Relaxed structures from a DFT study of these cases:
- bis(2,4-dimethylpentadienyl)ruthenium adsorbed on a full inhibitor layer of aniline (bound by aniline → C6H6N* + ½ H2; 1.9 per nm²) on bare Ru(0001)
- the reaction Ru(dmpd)2 → C14H21Ru* + H* (by C-H scission; Ru(dmpd)2 = bis(2,4-dimethylpentadienyl)ruthenium) at a full inhibitor layer of aniline (bound by aniline → C6H6N* + ½ H2; 1.9 per nm²) on bare Ru(0001)
- the reaction [C6H5N]H* + Ru(dmpd)2 → [C6H5N]Ru(dmpd)* + Hdmpd (Ru(dmpd)2 = bis(2,4-dimethylpentadienyl)ruthenium) at a full inhibitor layer of aniline (bound by aniline → C6H6N* + ½ H2; 1.9 per nm²) on bare Ru(0001)
- bis(2,4-dimethylpentadienyl)ruthenium adsorbed on a full inhibitor layer of aniline (bound by aniline → C6H6N* + ½ H2; 1.9 per nm²), less one molecule per cell, on bare Ru(0001)
- the reaction Ru(dmpd)2 → C14H21Ru* + H* (by C-H scission; Ru(dmpd)2 = bis(2,4-dimethylpentadienyl)ruthenium) at a full inhibitor layer of aniline (bound by aniline → C6H6N* + ½ H2; 1.9 per nm²), less one molecule per cell, on bare Ru(0001)

They can include metastable forms and reference structures, such as a clean host or a free molecule. Learned potentials proposed many of the starting structures, and made any amorphous part.

A slab (C25H28N3Ru101), relaxed in r2SCAN+rVV10 with the first 50 atoms held:
157
Lattice="13.485 0 0 -6.7425 11.6784 0 0 0 27.5" pbc="T T F"
Ru 0 1.557 6
Ru 2.697 1.557 6
Ru 5.394 1.557 6
Ru 8.091 1.557 6
Ru 10.788 1.557 6
Ru -1.349 3.893 6
Ru 1.348 3.893 6
Ru 4.045 3.893 6
Ru 6.742 3.893 6
Ru 9.439 3.893 6
Ru -2.697 6.229 6
Ru 0 6.229 6
Ru 2.697 6.229 6
Ru 5.394 6.229 6
Ru 8.091 6.229 6
Ru -4.046 8.564 6
Ru -1.349 8.564 6
Ru 1.348 8.564 6
Ru 4.045 8.564 6
Ru 6.742 8.564 6
Ru -5.394 10.9 6
Ru -2.697 10.9 6
Ru 0 10.9 6
Ru 2.697 10.9 6
Ru 5.394 10.9 6
Ru 1.348 0.779 8.126
Ru 4.045 0.779 8.126
Ru 6.742 0.779 8.126
Ru 9.439 0.779 8.126
Ru 12.136 0.779 8.126
Ru 0 3.114 8.126
Ru 2.697 3.114 8.126
Ru 5.394 3.114 8.126
Ru 8.091 3.114 8.126
Ru 10.788 3.114 8.126
Ru -1.349 5.45 8.126
Ru 1.348 5.45 8.126
Ru 4.045 5.45 8.126
Ru 6.742 5.45 8.126
Ru 9.439 5.45 8.126
Ru -2.697 7.786 8.126
Ru 0 7.786 8.126
Ru 2.697 7.786 8.126
Ru 5.394 7.786 8.126
Ru 8.091 7.786 8.126
Ru -4.046 10.121 8.126
Ru -1.349 10.121 8.126
Ru 1.348 10.121 8.126
Ru 4.045 10.121 8.126
Ru 6.742 10.121 8.126
Ru 8.1 1.548 10.237
Ru 2.691 1.56 10.241
Ru 10.806 1.563 10.236
Ru -1.348 3.896 10.225
Ru 1.346 3.905 10.248
Ru 6.745 3.875 10.248
Ru 9.439 3.899 10.243
Ru 5.395 6.228 10.223
Ru -1.344 8.558 10.239
Ru 1.346 8.555 10.24
Ru 4.037 8.569 10.246
Ru 6.746 8.561 10.249
Ru -2.691 10.907 10.224
Ru -0.002 1.553 10.253
Ru 5.399 1.55 10.259
Ru 4.054 3.893 10.251
Ru -2.706 6.232 10.261
Ru 0.003 6.22 10.27
Ru 2.699 6.234 10.264
Ru 8.082 6.232 10.274
Ru -4.047 8.561 10.261
Ru -5.389 10.904 10.253
Ru 0.011 10.908 10.278
Ru 2.7 10.907 10.263
Ru 5.399 10.902 10.256
Ru 12.151 0.731 12.3
Ru 1.348 0.77 12.304
Ru 4.018 0.836 12.335
Ru 9.46 0.781 12.312
Ru 0.033 3.088 12.321
Ru 2.702 3.127 12.267
Ru 5.412 3.116 12.299
Ru 8.107 3.086 12.273
Ru 10.779 3.105 12.324
Ru 4.051 5.437 12.319
Ru 6.777 5.391 12.338
Ru 9.443 5.446 12.292
Ru -1.365 5.496 12.332
Ru -2.685 7.79 12.287
Ru 0.026 7.822 12.277
Ru 2.669 7.834 12.299
Ru 5.389 7.82 12.316
Ru -4.053 10.109 12.333
Ru -1.346 10.095 12.31
Ru 4.056 10.158 12.297
Ru 6.722 10.156 12.279
Ru 6.763 0.805 12.44
Ru 1.362 5.48 12.36
Ru 8.101 7.78 12.352
Ru 1.414 10.086 12.375
C 2.767 0.154 14.403
C -1.141 2.556 14.405
C 0.013 4.766 14.448
C 5.567 4.753 14.422
C 4.311 6.866 14.422
C 6.805 6.915 14.441
C 5.536 7.622 14.442
C -2.919 9.615 14.445
C -1.606 10.216 14.445
C -1.494 11.664 14.446
N 6.463 0.613 14.453
C 4.05 0.799 14.483
C 11.055 3.19 14.471
C 0.074 3.314 14.452
C -2.475 4.62 14.451
C -1.281 5.415 14.49
C 4.305 5.437 14.472
N 1.187 5.453 14.502
C 6.808 5.469 14.488
N 7.951 7.652 14.491
C -4.102 10.402 14.487
Ru 1.463 11.552 14.469
H 1.887 0.745 14.67
H 12.386 1.499 14.671
H 5.591 3.693 14.691
H 10.073 5.101 14.734
H 1.001 6.429 14.736
H 3.394 7.38 14.711
H -2.997 8.57 14.742
H 3.419 4.939 14.849
H 8.727 7.041 14.75
H -5.022 9.95 14.837
H 4.265 10.325 14.844
H 4.13 1.798 14.897
H 10.215 2.626 14.862
H 0.972 2.877 14.879
H 7.685 4.967 14.886
H -1.327 6.424 14.89
H 5.543 8.603 14.899
H -0.777 9.662 14.864
H 2.634 9.41 15.588
C 4.722 10.908 15.639
H 0.859 9.106 15.847
C 1.656 9.84 15.778
H 5.788 10.77 15.788
C 9.31 0.35 16.279
C 10.768 0.116 16.362
C 1.542 11.041 16.524
H 9.035 1.339 16.654
H 11.32 2.041 17.144
H -0.524 10.784 17.083
H 6.855 0.734 17.364
H 12.532 0.777 17.417
C 11.461 0.981 17.38
C 0.358 11.349 17.391
H 11.039 0.821 18.377
H 0.58 11.08 18.429

A slab (C26H34N2Ru101), relaxed in r2SCAN+rVV10 with the first 50 atoms held:
163
Lattice="13.485 0 0 -6.7425 11.6784 0 0 0 27.5" pbc="T T F"
Ru 0 1.557 6
Ru 2.697 1.557 6
Ru 5.394 1.557 6
Ru 8.091 1.557 6
Ru 10.788 1.557 6
Ru -1.349 3.893 6
Ru 1.348 3.893 6
Ru 4.045 3.893 6
Ru 6.742 3.893 6
Ru 9.439 3.893 6
Ru -2.697 6.229 6
Ru 0 6.229 6
Ru 2.697 6.229 6
Ru 5.394 6.229 6
Ru 8.091 6.229 6
Ru -4.046 8.564 6
Ru -1.349 8.564 6
Ru 1.348 8.564 6
Ru 4.045 8.564 6
Ru 6.742 8.564 6
Ru -5.394 10.9 6
Ru -2.697 10.9 6
Ru 0 10.9 6
Ru 2.697 10.9 6
Ru 5.394 10.9 6
Ru 1.348 0.779 8.126
Ru 4.045 0.779 8.126
Ru 6.742 0.779 8.126
Ru 9.439 0.779 8.126
Ru 12.136 0.779 8.126
Ru 0 3.114 8.126
Ru 2.697 3.114 8.126
Ru 5.394 3.114 8.126
Ru 8.091 3.114 8.126
Ru 10.788 3.114 8.126
Ru -1.349 5.45 8.126
Ru 1.348 5.45 8.126
Ru 4.045 5.45 8.126
Ru 6.742 5.45 8.126
Ru 9.439 5.45 8.126
Ru -2.697 7.786 8.126
Ru 0 7.786 8.126
Ru 2.697 7.786 8.126
Ru 5.394 7.786 8.126
Ru 8.091 7.786 8.126
Ru -4.046 10.121 8.126
Ru -1.349 10.121 8.126
Ru 1.348 10.121 8.126
Ru 4.045 10.121 8.126
Ru 6.742 10.121 8.126
Ru 2.688 1.552 10.243
Ru 10.786 1.562 10.245
Ru -1.344 3.875 10.242
Ru 1.338 3.896 10.218
Ru 4.054 3.894 10.239
Ru 9.445 3.902 10.247
Ru 5.396 6.224 10.223
Ru -1.345 8.562 10.244
Ru 4.037 8.551 10.248
Ru -2.696 10.901 10.232
Ru 2.69 10.902 10.248
Ru 5.393 10.911 10.249
Ru -0.013 1.554 10.261
Ru 5.396 1.551 10.256
Ru 8.093 1.551 10.253
Ru 6.741 3.886 10.251
Ru -2.695 6.205 10.27
Ru -0.016 6.212 10.263
Ru 2.699 6.238 10.255
Ru 8.083 6.231 10.267
Ru -4.046 8.559 10.279
Ru 1.348 8.563 10.259
Ru 6.742 8.557 10.26
Ru -5.39 10.904 10.251
Ru -0.011 10.904 10.257
Ru 2.673 3.125 12.242
Ru 9.433 0.741 12.292
Ru 1.348 0.811 12.285
Ru 4.02 0.843 12.345
Ru 0.038 3.102 12.299
Ru 5.416 3.124 12.283
Ru 8.096 3.111 12.261
Ru 1.338 5.427 12.299
Ru 4.043 5.44 12.327
Ru 9.444 5.444 12.287
Ru -2.696 7.754 12.281
Ru 0.054 7.772 12.293
Ru 2.66 7.82 12.301
Ru 5.381 7.807 12.299
Ru -4.039 10.141 12.338
Ru -1.326 10.111 12.322
Ru 1.357 10.09 12.278
Ru 4.013 10.121 12.301
Ru 6.757 10.135 12.278
Ru 12.148 0.743 12.426
Ru 6.779 0.79 12.352
Ru 10.785 3.147 12.396
Ru 6.78 5.402 12.371
Ru -1.357 5.523 12.432
Ru 8.089 7.808 12.359
H 9.756 2.443 13.871
C 4.137 11.624 14.05
H 1.38 5.39 14.221
C -1.074 6.669 14.247
H -1.763 7.525 14.29
H 4.036 10.516 14.272
C 5.47 0.092 14.448
C 2.982 0.325 14.406
H 9.949 0.432 14.413
H 1.896 3.627 14.382
C 5.699 4.777 14.433
C 4.274 6.79 14.416
C 6.758 7.035 14.442
H -0.042 7.087 14.355
C 5.44 7.638 14.427
N 6.678 0.72 14.501
C 4.282 0.922 14.467
C 1.055 4.329 14.483
C 4.379 5.367 14.472
C 6.874 5.591 14.511
N 7.847 7.858 14.495
C -2.758 9.773 14.498
C -1.427 10.323 14.477
H 6.541 10.289 14.471
C -3.924 10.574 14.489
C 12.134 0.489 14.59
C 10.279 3.165 14.635
Ru -1.137 3.721 14.566
H 7.407 0.045 14.735
H 2.132 0.956 14.668
H 5.803 3.731 14.725
H 3.328 7.245 14.711
H 8.652 7.328 14.819
H -2.898 8.757 14.839
H 4.4 1.931 14.85
H 9.537 3.897 14.95
H 3.576 4.797 14.923
H 7.788 5.173 14.922
H 5.354 8.614 14.887
H -0.617 9.745 14.914
H -4.83 10.132 14.877
C 6.344 11.14 15.147
H -3.525 6.128 15.157
C 12.121 1.699 15.431
C -1.437 5.785 15.379
H -6.185 11.592 15.401
C 11.008 2.556 15.72
C 0.544 4.268 15.837
C -2.783 6.143 15.961
H 5.936 10.697 16.068
C -0.588 5.02 16.231
H -0.704 1.578 16.293
H 1.622 2.487 16.374
H -2.762 7.153 16.384
H -3.107 5.457 16.74
C 1.241 3.397 16.842
C 10.588 2.755 17.149
H -0.963 4.813 17.232
H 9.974 3.643 17.293
H 2.098 3.927 17.272
H 9.981 1.895 17.453
H 0.581 3.111 17.663
H 11.446 2.796 17.824

A slab (C26H34N2Ru101), relaxed in r2SCAN+rVV10 with the first 50 atoms held:
163
Lattice="13.485 0 0 -6.7425 11.6784 0 0 0 27.5" pbc="T T F"
Ru 0 1.557 6
Ru 2.697 1.557 6
Ru 5.394 1.557 6
Ru 8.091 1.557 6
Ru 10.788 1.557 6
Ru -1.349 3.893 6
Ru 1.348 3.893 6
Ru 4.045 3.893 6
Ru 6.742 3.893 6
Ru 9.439 3.893 6
Ru -2.697 6.229 6
Ru 0 6.229 6
Ru 2.697 6.229 6
Ru 5.394 6.229 6
Ru 8.091 6.229 6
Ru -4.046 8.564 6
Ru -1.349 8.564 6
Ru 1.348 8.564 6
Ru 4.045 8.564 6
Ru 6.742 8.564 6
Ru -5.394 10.9 6
Ru -2.697 10.9 6
Ru 0 10.9 6
Ru 2.697 10.9 6
Ru 5.394 10.9 6
Ru 1.348 0.779 8.126
Ru 4.045 0.779 8.126
Ru 6.742 0.779 8.126
Ru 9.439 0.779 8.126
Ru 12.136 0.779 8.126
Ru 0 3.114 8.126
Ru 2.697 3.114 8.126
Ru 5.394 3.114 8.126
Ru 8.091 3.114 8.126
Ru 10.788 3.114 8.126
Ru -1.349 5.45 8.126
Ru 1.348 5.45 8.126
Ru 4.045 5.45 8.126
Ru 6.742 5.45 8.126
Ru 9.439 5.45 8.126
Ru -2.697 7.786 8.126
Ru 0 7.786 8.126
Ru 2.697 7.786 8.126
Ru 5.394 7.786 8.126
Ru 8.091 7.786 8.126
Ru -4.046 10.121 8.126
Ru -1.349 10.121 8.126
Ru 1.348 10.121 8.126
Ru 4.045 10.121 8.126
Ru 6.742 10.121 8.126
Ru 2.686 1.554 10.242
Ru 1.349 3.904 10.23
Ru 4.055 3.893 10.246
Ru 6.743 3.883 10.249
Ru 9.443 3.9 10.24
Ru -0.02 6.214 10.236
Ru 2.702 6.238 10.249
Ru 5.395 6.224 10.223
Ru 4.041 8.55 10.241
Ru -1.353 8.556 10.248
Ru -2.697 10.901 10.223
Ru 2.687 10.898 10.248
Ru 5.393 1.549 10.259
Ru -0.015 1.552 10.258
Ru 8.091 1.55 10.254
Ru 10.791 1.561 10.253
Ru -1.343 3.876 10.266
Ru -2.687 6.211 10.272
Ru 8.087 6.232 10.265
Ru -4.046 8.556 10.263
Ru 1.344 8.566 10.254
Ru 6.74 8.561 10.26
Ru -5.399 10.907 10.253
Ru -0.009 10.904 10.254
Ru 5.393 10.918 10.256
Ru 9.425 0.732 12.293
Ru 1.336 0.793 12.288
Ru 4.022 0.831 12.326
Ru 6.769 0.8 12.349
Ru 0.068 3.083 12.296
Ru 2.678 3.136 12.251
Ru 5.414 3.118 12.289
Ru 8.101 3.103 12.261
Ru 4.036 5.437 12.338
Ru 6.785 5.399 12.347
Ru 1.333 5.464 12.277
Ru 9.476 5.458 12.281
Ru -2.7 7.751 12.287
Ru 0.013 7.768 12.309
Ru 2.674 7.829 12.287
Ru 5.388 7.801 12.303
Ru -4.046 10.127 12.308
Ru -1.323 10.094 12.331
Ru 1.35 10.079 12.275
Ru 4.012 10.116 12.299
Ru 6.755 10.135 12.283
Ru 10.791 3.152 12.382
Ru -1.299 5.45 12.446
Ru 8.101 7.794 12.364
Ru 12.141 0.764 12.498
H 9.66 2.515 13.86
C 4.067 11.562 14.033
C -0.125 6.191 14.152
H 3.96 10.442 14.233
H 0.956 5.919 14.271
H -0.132 7.317 14.312
C 2.98 0.08 14.389
C 5.472 0.084 14.443
H 9.85 0.356 14.359
H 1.674 4.222 14.357
C 5.657 4.723 14.407
C 4.294 6.777 14.426
C 6.786 6.948 14.441
C 5.484 7.592 14.429
C -2.561 9.627 14.424
C 4.215 0.808 14.454
N 6.63 0.8 14.501
C 4.359 5.351 14.479
C 6.86 5.502 14.489
N 7.9 7.734 14.508
C -3.809 10.326 14.452
C -1.301 10.31 14.476
H 6.507 10.31 14.497
C 10.256 3.197 14.605
Ru -1.051 3.382 14.642
C 11.988 0.421 14.715
H 2.069 0.616 14.653
H 5.734 3.668 14.684
H 3.364 7.258 14.727
H -2.578 8.578 14.697
H 7.4 0.184 14.762
H 1.763 2.491 14.838
H -2.76 6.546 14.797
H 8.694 7.159 14.792
H -4.68 9.815 14.848
H 4.23 1.81 14.872
C 1.175 3.404 14.87
H 9.643 4.06 14.863
H 3.546 4.797 14.934
H 7.76 5.051 14.894
H 5.43 8.565 14.899
H -0.431 9.799 14.881
C -0.913 5.549 15.244
C 6.251 11.096 15.227
H -6.304 11.581 15.52
C 11.841 1.543 15.635
C -2.144 6.311 15.671
C 10.817 2.54 15.756
C 0.549 3.65 16.13
H 5.858 10.576 16.114
H -1.853 7.248 16.159
C -0.408 4.681 16.269
H -2.747 5.742 16.378
H 12.361 1.368 16.576
H 1.118 1.765 16.998
C 10.357 2.939 17.13
H 10.002 3.97 17.164
H -0.951 4.692 17.212
C 0.869 2.78 17.311
H 9.515 2.3 17.418
H 1.75 3.184 17.821
H 11.138 2.806 17.881
H 0.057 2.736 18.039

A slab (C26H34N2Ru101), relaxed in r2SCAN+rVV10 with the first 50 atoms held:
163
Lattice="13.485 0 0 -6.7425 11.6784 0 0 0 27.5" pbc="T T F"
Ru 0 1.557 6
Ru 2.697 1.557 6
Ru 5.394 1.557 6
Ru 8.091 1.557 6
Ru 10.788 1.557 6
Ru -1.349 3.893 6
Ru 1.348 3.893 6
Ru 4.045 3.893 6
Ru 6.742 3.893 6
Ru 9.439 3.893 6
Ru -2.697 6.229 6
Ru 0 6.229 6
Ru 2.697 6.229 6
Ru 5.394 6.229 6
Ru 8.091 6.229 6
Ru -4.046 8.564 6
Ru -1.349 8.564 6
Ru 1.348 8.564 6
Ru 4.045 8.564 6
Ru 6.742 8.564 6
Ru -5.394 10.9 6
Ru -2.697 10.9 6
Ru 0 10.9 6
Ru 2.697 10.9 6
Ru 5.394 10.9 6
Ru 1.348 0.779 8.126
Ru 4.045 0.779 8.126
Ru 6.742 0.779 8.126
Ru 9.439 0.779 8.126
Ru 12.136 0.779 8.126
Ru 0 3.114 8.126
Ru 2.697 3.114 8.126
Ru 5.394 3.114 8.126
Ru 8.091 3.114 8.126
Ru 10.788 3.114 8.126
Ru -1.349 5.45 8.126
Ru 1.348 5.45 8.126
Ru 4.045 5.45 8.126
Ru 6.742 5.45 8.126
Ru 9.439 5.45 8.126
Ru -2.697 7.786 8.126
Ru 0 7.786 8.126
Ru 2.697 7.786 8.126
Ru 5.394 7.786 8.126
Ru 8.091 7.786 8.126
Ru -4.046 10.121 8.126
Ru -1.349 10.121 8.126
Ru 1.348 10.121 8.126
Ru 4.045 10.121 8.126
Ru 6.742 10.121 8.126
Ru 2.687 1.55 10.246
Ru 10.791 1.562 10.246
Ru -1.328 3.88 10.21
Ru 1.345 3.895 10.215
Ru 4.053 3.894 10.241
Ru 9.456 3.889 10.246
Ru 5.394 6.225 10.219
Ru -1.346 8.563 10.244
Ru 4.036 8.551 10.246
Ru -2.699 10.902 10.227
Ru 2.686 10.9 10.247
Ru 5.396 10.907 10.246
Ru 5.398 1.55 10.265
Ru -0.011 1.557 10.259
Ru 8.09 1.556 10.261
Ru 6.74 3.884 10.252
Ru -2.69 6.205 10.267
Ru -0.013 6.217 10.259
Ru 2.7 6.24 10.256
Ru 8.082 6.232 10.266
Ru -4.047 8.557 10.279
Ru 1.347 8.563 10.261
Ru 6.743 8.556 10.258
Ru -5.396 10.906 10.251
Ru -0.007 10.908 10.259
Ru 2.673 3.122 12.247
Ru 9.471 0.739 12.319
Ru 1.341 0.807 12.293
Ru 4.026 0.833 12.332
Ru 0.022 3.115 12.29
Ru 5.4 3.128 12.288
Ru 8.114 3.166 12.288
Ru 1.334 5.426 12.294
Ru 4.04 5.44 12.326
Ru 9.44 5.434 12.279
Ru -2.702 7.752 12.284
Ru 0.049 7.772 12.292
Ru 2.66 7.822 12.303
Ru 5.379 7.808 12.301
Ru -4.055 10.127 12.338
Ru -1.335 10.108 12.312
Ru 1.354 10.077 12.284
Ru 4.011 10.122 12.297
Ru 6.753 10.13 12.277
Ru 12.146 0.74 12.429
Ru 6.737 0.771 12.41
Ru 10.767 3.109 12.403
Ru 6.773 5.403 12.359
Ru -1.355 5.523 12.405
Ru 8.085 7.802 12.356
H 8.154 1.605 13.224
C 4.131 11.62 14.034
H 1.375 5.369 14.238
C -1.093 6.612 14.273
H -1.792 7.46 14.319
H 4.04 10.517 14.277
C 2.876 0.267 14.384
H 9.928 0.439 14.358
C 10.244 3.226 14.376
H 1.899 3.606 14.354
C 5.653 4.778 14.43
C 4.261 6.814 14.412
H -0.067 7.036 14.382
C 6.747 7.019 14.438
C 5.44 7.644 14.429
C 5.353 0.002 14.48
C 4.18 0.853 14.465
Ru -1.17 3.725 14.538
C 1.052 4.303 14.467
C 4.345 5.389 14.472
C 6.842 5.574 14.502
N 7.849 7.823 14.492
C -2.89 9.699 14.479
C -1.55 10.237 14.468
C -4.04 10.521 14.489
C 12.085 0.537 14.607
N 6.556 0.617 14.571
H 2.026 0.907 14.629
H 9.431 3.912 14.64
H 6.523 10.376 14.582
H 5.74 3.728 14.72
H 3.321 7.281 14.706
H 8.646 7.276 14.807
H -3.043 8.682 14.814
H 0.536 11.606 14.787
H 4.303 1.855 14.862
H 3.534 4.831 14.923
H 7.746 5.142 14.92
H 5.371 8.622 14.888
H -0.754 9.65 14.918
H -4.956 10.092 14.864
H 9.936 6.065 15.245
C 6.292 11.229 15.237
C 11.955 1.767 15.41
C -1.45 5.716 15.406
H 0.488 0.023 15.522
C 10.759 2.568 15.518
C 0.535 4.195 15.817
C -2.781 6.071 16.023
C -0.588 4.941 16.245
H 5.848 10.808 16.152
H 1.565 2.368 16.289
H 12.48 1.664 16.363
H -2.747 7.077 16.456
C 1.226 3.279 16.787
H -3.081 5.373 16.801
C 10.128 2.737 16.875
H 9.38 3.53 16.888
H 9.618 1.804 17.14
H 2.109 3.771 17.207
H -0.953 4.713 17.245
H 0.574 2.997 17.615
H 10.87 2.927 17.655

A slab (C26H34N2Ru101), relaxed in r2SCAN+rVV10 with the first 50 atoms held:
163
Lattice="13.485 0 0 -6.7425 11.6784 0 0 0 27.5" pbc="T T F"
Ru 0 1.557 6
Ru 2.697 1.557 6
Ru 5.394 1.557 6
Ru 8.091 1.557 6
Ru 10.788 1.557 6
Ru -1.349 3.893 6
Ru 1.348 3.893 6
Ru 4.045 3.893 6
Ru 6.742 3.893 6
Ru 9.439 3.893 6
Ru -2.697 6.229 6
Ru 0 6.229 6
Ru 2.697 6.229 6
Ru 5.394 6.229 6
Ru 8.091 6.229 6
Ru -4.046 8.564 6
Ru -1.349 8.564 6
Ru 1.348 8.564 6
Ru 4.045 8.564 6
Ru 6.742 8.564 6
Ru -5.394 10.9 6
Ru -2.697 10.9 6
Ru 0 10.9 6
Ru 2.697 10.9 6
Ru 5.394 10.9 6
Ru 1.348 0.779 8.126
Ru 4.045 0.779 8.126
Ru 6.742 0.779 8.126
Ru 9.439 0.779 8.126
Ru 12.136 0.779 8.126
Ru 0 3.114 8.126
Ru 2.697 3.114 8.126
Ru 5.394 3.114 8.126
Ru 8.091 3.114 8.126
Ru 10.788 3.114 8.126
Ru -1.349 5.45 8.126
Ru 1.348 5.45 8.126
Ru 4.045 5.45 8.126
Ru 6.742 5.45 8.126
Ru 9.439 5.45 8.126
Ru -2.697 7.786 8.126
Ru 0 7.786 8.126
Ru 2.697 7.786 8.126
Ru 5.394 7.786 8.126
Ru 8.091 7.786 8.126
Ru -4.046 10.121 8.126
Ru -1.349 10.121 8.126
Ru 1.348 10.121 8.126
Ru 4.045 10.121 8.126
Ru 6.742 10.121 8.126
Ru -0.004 1.561 10.242
Ru 2.691 1.56 10.239
Ru -1.339 3.891 10.218
Ru 1.36 3.913 10.223
Ru 4.059 3.896 10.245
Ru 6.743 3.888 10.248
Ru 9.449 3.906 10.229
Ru 5.394 6.231 10.226
Ru -1.352 8.561 10.25
Ru 1.342 8.563 10.248
Ru 4.04 8.55 10.236
Ru -5.397 10.908 10.249
Ru -2.693 10.898 10.223
Ru 2.688 10.903 10.225
Ru 5.392 10.922 10.246
Ru 8.092 1.538 10.252
Ru 5.396 1.555 10.254
Ru 10.793 1.551 10.274
Ru -2.68 6.214 10.273
Ru -0.023 6.215 10.25
Ru 2.698 6.237 10.255
Ru 8.086 6.236 10.263
Ru -4.045 8.561 10.263
Ru 6.742 8.569 10.256
Ru 0.005 10.909 10.273
Ru 1.336 0.806 12.292
Ru 4.023 0.836 12.295
Ru 0.061 3.096 12.274
Ru 2.67 3.138 12.252
Ru 5.396 3.125 12.291
Ru 8.15 3.109 12.287
Ru 4.026 5.441 12.344
Ru 6.77 5.416 12.321
Ru 1.327 5.459 12.294
Ru 9.482 5.472 12.282
Ru -2.695 7.761 12.282
Ru 0.016 7.777 12.303
Ru 2.67 7.825 12.289
Ru 5.386 7.816 12.301
Ru 1.355 10.039 12.298
Ru -4.057 10.13 12.31
Ru 4.022 10.144 12.281
Ru 6.738 10.153 12.279
Ru 6.696 0.836 12.382
Ru 12.189 0.812 12.446
Ru 10.735 3.137 12.365
Ru -1.316 5.422 12.443
Ru 8.098 7.795 12.36
Ru -1.339 10.097 12.369
Ru 9.545 0.779 12.54
H 1.356 11.642 13.201
C 9.525 2.346 13.896
H 8.472 2.824 14.107
H 4 10.226 14.137
C -0.22 6.067 14.229
C 3.742 11.358 14.184
C 4.015 0.821 14.429
C 5.558 4.753 14.418
H 0.839 5.76 14.391
C 4.251 6.839 14.427
C 6.743 6.95 14.431
H -0.232 7.174 14.411
C 5.46 7.624 14.431
C -3.895 11.666 14.359
C 5.324 0.211 14.467
N 6.404 1.04 14.529
Ru -1.174 3.243 14.495
C 4.282 5.412 14.496
C 6.78 5.504 14.467
N 7.878 7.704 14.494
C -2.506 9.65 14.478
C -3.814 10.243 14.461
C -1.318 10.44 14.522
H 1.887 0.446 14.597
C 11.71 0.42 14.604
H 1.461 4.014 14.634
H -2.83 6.583 14.602
H 6.418 10.453 14.621
H 5.615 3.694 14.688
H 3.329 7.343 14.717
H 3.93 1.828 14.825
H 7.68 5.028 14.84
H 8.655 7.113 14.788
H -2.434 8.613 14.781
H -4.656 9.669 14.835
H 7.21 0.534 14.892
H 3.441 4.877 14.921
H 5.436 8.604 14.891
H -0.402 10.013 14.919
H 2.938 11.332 14.934
H 1.498 2.284 15.138
C 0.93 3.209 15.131
C 10.228 2.43 15.161
C -1.139 5.377 15.189
C 6.042 11.262 15.269
C 11.364 1.598 15.423
H 0.157 0.195 15.548
C -2.384 6.177 15.516
H -3.132 5.567 16.021
H 9.035 3.994 16.075
H -2.123 7.009 16.183
H 5.657 10.785 16.184
C 9.497 3.038 16.329
C 0.148 3.455 16.293
C -0.81 4.485 16.27
H 11.644 1.519 16.474
H 8.682 2.371 16.638
H -1.502 4.499 17.11
H 0.512 1.554 17.234
H 10.15 3.187 17.19
C 0.256 2.579 17.504
H -0.662 2.568 18.096
H 1.059 2.953 18.147
